Relaxed structures: Fm-3m TiN(100) on I-42d AgInSe2(110)

12 cells of TiN(100) on 2 of AgInSe2(110), with [011] along [1-10]; the film is strained by −1.6% and −3.5% in the plane and +1.0% along its normal. The learned potential PET-MAD placed the film on the substrate, for up to three pairs of terminations. DFT then relaxed up to 6 Å on each side of the interface, with the rest of the substrate held and the rest of the film rigid, and the same atoms of each slab alone.

The interface (22 Ag, 22 In, 72 N, 44 Se and 72 Ti atoms), relaxed in r2SCAN+rVV10:
232
Lattice="5.1362 6.9808 0 -9.4878 6.9808 0 0 0 50.4" pbc="T T F"
Se -4.614 6.185 7.409
Se 2.698 6.185 7.409
Se 0.02 2.693 7.957
Se -2.156 9.674 7.957
In -2.646 7.216 8.539
In 4.666 7.216 8.539
Ag -4.986 3.939 8.583
Ag 2.326 3.939 8.583
Ag -5.486 6.789 9.787
Ag 1.826 6.789 9.787
In -1.106 3.61 10.09
Se -8.168 6.192 10.082
Se -0.856 6.192 10.082
In -3.282 10.591 10.09
Se -5.657 9.51 10.164
Se 1.655 9.51 10.164
Se 0.095 2.654 12.212
Se -4.672 6.073 12.227
Se 2.64 6.073 12.227
Ag -2.193 6.985 12.237
Ag 5.119 6.985 12.237
Se -2.081 9.635 12.212
In -6.928 10.443 12.234
In 0.384 10.443 12.234
Ag -1.088 3.49 14.398
Se -8.288 6.127 14.421
Se -0.976 6.127 14.421
In -5.832 6.981 14.398
In 1.48 6.981 14.398
Se -5.747 9.58 14.375
Se 1.565 9.58 14.375
Ag -3.264 10.471 14.398
Se -4.632 6.127 16.541
Se 2.68 6.127 16.541
In 0 0 16.564
Se 0.084 2.599 16.587
Ag -4.744 3.49 16.564
Ag 2.568 3.49 16.564
In -2.176 6.981 16.564
Se -2.091 9.58 16.587
In -1.088 3.49 18.731
Se -1.003 6.09 18.708
Ag -5.832 6.981 18.731
Ag 1.48 6.981 18.731
In -3.264 10.471 18.731
Se -3.179 13.07 18.708
Se -3.544 2.636 18.754
Se -5.72 9.617 18.754
Ag 0 0 20.898
Se 0.112 2.636 20.875
In -4.744 3.49 20.898
In 2.568 3.49 20.898
Se -4.659 6.09 20.921
Se 2.653 6.09 20.921
Ag -2.176 6.981 20.898
Se -2.064 9.617 20.875
Se -5.747 9.58 23.041
Se 1.565 9.58 23.041
Ag -1.088 3.49 23.064
Se -8.288 6.127 23.087
Se -0.976 6.127 23.087
In -5.832 6.981 23.064
In 1.48 6.981 23.064
Ag -3.264 10.471 23.064
Ag 2.376 3.656 25.022
Ag 0.186 10.522 25.041
Se -4.662 6.117 25.219
In -2.198 6.975 25.224
Se 0.033 2.532 25.259
Se 2.63 6.206 25.262
Se -2.209 9.57 25.312
In -4.352 13.889 25.262
Se -5.869 9.522 27.092
Se 1.456 9.568 27.175
In -1.247 3.459 27.321
Se -0.902 6.04 27.294
Ag -5.988 6.91 27.408
In -3.475 10.387 27.457
Se -3.365 13.014 27.524
Ag 1.625 7.012 27.685
Ag -2.607 6.998 28.958
Ag 4.169 7.098 29.224
Se -0.162 2.545 29.512
In -6.868 9.53 29.508
Se -2.155 9.528 29.541
Se 2.305 5.385 29.608
Se -4.862 6.017 29.612
In 0.64 10.256 29.564
Ti 1.875 5.628 32.138
Ti -4.587 6.758 32.108
N -0.177 5.339 32.208
N -2.532 7.075 32.214
N 1.543 7.663 32.23
N -4.893 8.82 32.227
Ti -2.86 9.135 32.219
N -3.209 11.176 32.247
N 0.502 1.255 32.271
N -1.895 3.01 32.274
Ti 0.135 3.293 32.257
N 2.192 3.602 32.294
N -4.246 4.747 32.333
N 3.937 5.92 32.296
N -6.637 6.509 32.263
Ti 3.591 7.949 32.322
Ti -6.928 8.541 32.255
N -0.822 9.404 32.312
Ti 1.22 9.69 32.292
Ti -5.242 10.879 32.343
Ti -1.163 11.454 32.345
Ti -2.215 5.046 32.36
Ti -0.493 7.367 32.354
Ti -3.525 13.198 32.378
N 0.156 3.303 34.343
N 1.87 5.629 34.345
N -4.58 6.792 34.335
N -2.872 9.119 34.336
Ti 0.507 1.282 34.399
Ti -1.89 3.004 34.405
Ti 2.192 3.597 34.38
Ti -4.256 4.761 34.404
N -2.205 5.05 34.356
Ti -0.141 5.326 34.387
Ti 3.892 5.92 34.408
Ti -6.6 6.521 34.407
Ti -2.569 7.099 34.39
N -0.502 7.367 34.352
Ti 1.547 7.66 34.406
N 3.591 7.955 34.353
N -6.949 8.543 34.355
Ti -4.907 8.808 34.378
Ti -0.824 9.407 34.401
N 1.213 9.698 34.38
N -5.242 10.86 34.351
Ti -3.201 11.137 34.4
N -1.163 11.45 34.359
N -3.528 13.192 34.363
N 0.492 1.268 36.537
N -1.88 3.012 36.538
Ti 0.162 3.302 36.473
N 2.202 3.595 36.533
N -4.254 4.758 36.542
Ti -2.212 5.051 36.47
N -0.169 5.338 36.529
Ti 1.874 5.631 36.498
N 3.913 5.919 36.539
N -6.623 6.503 36.536
Ti -4.583 6.793 36.499
N -2.542 7.084 36.53
Ti -0.5 7.373 36.466
N 1.543 7.663 36.535
Ti 3.585 7.953 36.472
Ti -6.951 8.54 36.483
N -4.912 8.829 36.526
Ti -2.872 9.117 36.476
N -0.83 9.411 36.538
Ti 1.212 9.7 36.498
Ti -5.245 10.864 36.467
N -3.201 11.155 36.535
Ti -1.16 11.449 36.47
Ti -3.531 13.194 36.482
N 0.162 3.302 38.628
N -2.21 5.047 38.628
N 1.874 5.629 38.628
N -4.582 6.792 38.628
N -0.498 7.374 38.628
N 3.586 7.956 38.628
N -6.954 8.537 38.628
N -2.87 9.119 38.628
N 1.214 9.701 38.628
N -5.242 10.864 38.628
N -1.158 11.446 38.628
N -3.529 13.191 38.628
Ti 0.491 1.267 38.661
Ti -1.88 3.012 38.661
Ti 2.204 3.594 38.661
Ti -4.252 4.758 38.661
Ti -0.168 5.339 38.661
Ti 3.916 5.921 38.661
Ti -6.624 6.503 38.661
Ti -2.54 7.084 38.661
Ti 1.544 7.666 38.661
Ti -4.912 8.83 38.661
Ti -0.828 9.411 38.661
Ti -3.2 11.157 38.661
N 0.49 1.264 40.776
N -1.882 3.009 40.776
Ti 0.159 3.301 40.753
N 2.202 3.591 40.776
N -4.253 4.755 40.776
Ti -2.213 5.046 40.753
N -0.17 5.336 40.776
Ti 1.871 5.628 40.753
N 3.914 5.918 40.776
N -6.625 6.5 40.776
Ti -4.585 6.791 40.753
N -2.541 7.082 40.776
Ti -0.501 7.373 40.753
N 1.543 7.663 40.776
Ti 3.583 7.955 40.753
Ti -6.957 8.536 40.753
N -4.913 8.827 40.776
Ti -2.873 9.118 40.753
N -0.829 9.408 40.776
Ti 1.211 9.7 40.753
Ti -5.245 10.863 40.753
N -3.201 11.154 40.776
Ti -1.161 11.445 40.753
Ti -3.533 13.19 40.753
Ti 0.491 1.265 42.781
Ti -1.881 3.01 42.781
Ti 2.203 3.592 42.781
Ti -4.253 4.755 42.781
Ti -0.169 5.337 42.781
Ti 3.915 5.919 42.781
Ti -6.625 6.5 42.781
Ti -2.541 7.082 42.781
Ti 1.543 7.664 42.781
Ti -4.913 8.827 42.781
Ti -0.829 9.409 42.781
Ti -3.201 11.154 42.781
N 0.161 3.302 42.993
N -2.211 5.048 42.993
N 1.873 5.629 42.993
N -4.583 6.793 42.993
N -0.499 7.374 42.993
N 3.585 7.956 42.993
N -6.955 8.538 42.993
N -2.871 9.12 42.993
N 1.213 9.701 42.993
N -5.243 10.865 42.993
N -1.159 11.447 42.993
N -3.531 13.192 42.993

The strained slab of Fm-3m TiN(100) alone (72 N and 72 Ti atoms), relaxed in r2SCAN+rVV10:
144
Lattice="5.1362 6.9808 0 -9.4878 6.9808 0 0 0 24" pbc="T T F"
N 0.484 1.266 6.602
N -1.887 3.011 6.602
N 2.197 3.593 6.602
N -4.259 4.756 6.602
N -0.175 5.338 6.602
N 3.909 5.92 6.602
N -6.631 6.502 6.602
N -2.547 7.083 6.602
N 1.537 7.665 6.602
N -4.919 8.828 6.602
N -0.835 9.41 6.602
N -3.207 11.155 6.602
Ti 0.155 3.302 6.799
Ti -2.217 5.047 6.799
Ti 1.867 5.629 6.799
Ti -4.589 6.792 6.799
Ti -0.505 7.374 6.799
Ti 3.579 7.956 6.799
Ti -6.961 8.538 6.799
Ti -2.877 9.119 6.799
Ti 1.207 9.701 6.799
Ti -5.249 10.864 6.799
Ti -1.165 11.446 6.799
Ti -3.537 13.191 6.799
Ti 0.485 1.266 8.835
Ti -1.887 3.011 8.834
N 0.155 3.302 8.789
Ti 2.197 3.593 8.835
Ti -4.259 4.756 8.835
N -2.217 5.047 8.788
Ti -0.175 5.338 8.835
N 1.867 5.629 8.789
Ti 3.909 5.92 8.835
Ti -6.631 6.502 8.835
N -4.589 6.793 8.789
Ti -2.547 7.083 8.835
N -0.505 7.374 8.788
Ti 1.537 7.665 8.835
N 3.579 7.956 8.788
N -6.961 8.538 8.789
Ti -4.919 8.829 8.834
N -2.877 9.119 8.788
Ti -0.835 9.41 8.835
N 1.207 9.701 8.788
N -5.249 10.865 8.788
Ti -3.207 11.155 8.834
N -1.165 11.446 8.788
N -3.537 13.191 8.788
Ti 0.155 3.302 10.885
Ti -2.217 5.047 10.885
Ti 1.867 5.629 10.885
Ti -4.589 6.792 10.885
Ti -0.505 7.374 10.885
Ti 3.579 7.956 10.885
Ti -6.96 8.537 10.885
Ti -2.877 9.119 10.885
Ti 1.207 9.701 10.885
Ti -5.248 10.865 10.885
Ti -1.164 11.446 10.885
Ti -3.537 13.191 10.885
N 0.485 1.266 10.964
N -1.887 3.011 10.964
N 2.197 3.593 10.964
N -4.258 4.756 10.964
N -0.175 5.338 10.964
N 3.909 5.92 10.964
N -6.631 6.501 10.964
N -2.546 7.083 10.964
N 1.538 7.665 10.964
N -4.918 8.829 10.964
N -0.834 9.41 10.964
N -3.206 11.155 10.964
Ti 0.485 1.267 13.085
Ti -1.887 3.012 13.085
N 0.155 3.301 13.053
Ti 2.197 3.594 13.085
Ti -4.259 4.757 13.085
N -2.216 5.047 13.053
Ti -0.175 5.339 13.085
N 1.867 5.628 13.053
Ti 3.909 5.921 13.085
Ti -6.631 6.502 13.085
N -4.588 6.792 13.053
Ti -2.547 7.084 13.085
N -0.504 7.374 13.053
Ti 1.537 7.666 13.085
N 3.58 7.955 13.053
N -6.96 8.537 13.053
Ti -4.919 8.829 13.085
N -2.876 9.119 13.053
Ti -0.835 9.411 13.085
N 1.208 9.7 13.053
N -5.248 10.864 13.053
Ti -3.207 11.156 13.085
N -1.164 11.446 13.053
N -3.536 13.191 13.053
N 0.484 1.264 15.201
N -1.888 3.009 15.201
Ti 0.152 3.3 15.178
N 2.196 3.591 15.201
N -4.26 4.754 15.201
Ti -2.22 5.046 15.178
N -0.176 5.336 15.201
Ti 1.864 5.627 15.178
N 3.908 5.918 15.201
N -6.632 6.5 15.201
Ti -4.592 6.791 15.178
N -2.548 7.081 15.201
Ti -0.508 7.373 15.178
N 1.536 7.663 15.201
Ti 3.576 7.954 15.178
Ti -6.964 8.536 15.178
N -4.92 8.826 15.201
Ti -2.88 9.118 15.178
N -0.836 9.408 15.201
Ti 1.204 9.699 15.178
Ti -5.252 10.863 15.178
N -3.208 11.153 15.201
Ti -1.168 11.445 15.178
Ti -3.54 13.19 15.178
Ti 0.484 1.265 17.206
Ti -1.888 3.01 17.206
Ti 2.196 3.591 17.206
Ti -4.26 4.755 17.206
Ti -0.176 5.337 17.206
Ti 3.908 5.918 17.206
Ti -6.632 6.5 17.206
Ti -2.548 7.082 17.206
Ti 1.536 7.664 17.206
Ti -4.92 8.827 17.206
Ti -0.836 9.409 17.206
Ti -3.208 11.154 17.206
N 0.154 3.302 17.418
N -2.218 5.047 17.418
N 1.866 5.629 17.418
N -4.59 6.792 17.418
N -0.506 7.374 17.418
N 3.578 7.956 17.418
N -6.962 8.538 17.418
N -2.878 9.119 17.418
N 1.206 9.701 17.418
N -5.25 10.865 17.418
N -1.166 11.446 17.418
N -3.538 13.191 17.418
